Relaxed structures from a DFT study of one Au atom on free-standing monolayer 1T-ZrS2 with two S vacancies, one in each face and as close as they can be

They can include metastable forms and reference structures, such as a clean host or a free molecule. Learned potentials proposed many of the starting structures, and made any amorphous part.

A slab (AuS30Zr16, net moment 1 μB), relaxed in r2SCAN+rVV10:
47
Lattice="14.7135 0 0 -7.3568 12.7423 0 0 0 17" pbc="T T F"
S 2.781 5.824 6.944
S 10.057 5.809 6.945
S -0.925 12.242 6.944
S 0.852 2.587 7.043
S 4.643 2.683 6.971
S 11.922 2.657 6.999
S -0.938 5.832 6.956
S -2.778 9.018 6.956
S 0.917 9.027 6.96
S 8.26 9 6.999
S -4.692 12.19 7.043
S 8.277 2.643 7.054
S 6.425 5.85 7.054
S 4.593 9.101 7.106
S 2.819 12.173 7.106
Zr 2.863 1.655 8.333
Zr 0.93 4.834 8.393
Zr 11.888 4.873 8.427
Zr 2.694 7.885 8.412
Zr 10.162 7.862 8.427
Zr -0.943 7.953 8.374
Zr -2.708 11.135 8.393
Zr 0.817 11.136 8.412
Zr 6.458 1.592 8.515
Zr 10.083 1.6 8.489
Zr 4.606 4.8 8.515
Zr 8.274 4.78 8.526
Zr 6.425 7.936 8.49
Zr -1.032 1.955 8.551
Zr -6.182 10.875 8.55
Zr 4.301 10.981 8.729
S 12.087 0.502 9.831
S 6.476 10.22 9.831
S 4.548 0.527 9.866
S 8.265 0.506 9.933
S 2.729 3.679 9.866
S 10.117 3.719 9.928
S -2.73 6.921 9.918
S 0.879 6.893 9.865
S 4.568 6.909 9.933
S 8.278 6.906 9.928
S -0.95 10.061 9.865
Au 0.86 0.499 10.033
S 6.423 3.711 9.955
S -0.92 3.839 9.995
S -4.494 10.03 9.995
S 2.596 9.996 10.056
